Relaxed point defects in Ca5Ge3 (I4/mcm)

Each is one defect in a periodic cell, named by the atoms that it adds and removes. Nearby atoms may have rearranged, and its site needn't be the most stable one. Unless it was free, the lattice is the bulk crystal's, which may come from another functional.

One interstitial H atom (Ca10Ge6H), relaxed in r2SCAN with the lattice free:
17
Lattice="-7.7184 0 0 0 -7.7184 0 11.5775 11.5776 7.2506" pbc="T T T"
Ca 1.355 -2.531 1.948
Ca -1.431 2.401 1.948
Ca -2.604 -1.358 2.054
Ca 2.529 1.228 2.054
Ge -0.038 -0.065 3.542
H 3.821 -0.065 3.542
Ge 3.821 3.794 3.542
Ca 5.114 1.228 5.03
Ca 2.529 6.36 5.03
Ca 1.355 2.401 5.136
Ca 6.288 5.187 5.136
Ge 8.583 4.696 7.113
Ge 6.778 10.61 7.113
Ca 3.821 3.794 7.167
Ge 4.724 6.751 7.222
Ca 7.681 7.653 7.167
Ge 10.637 8.556 7.222
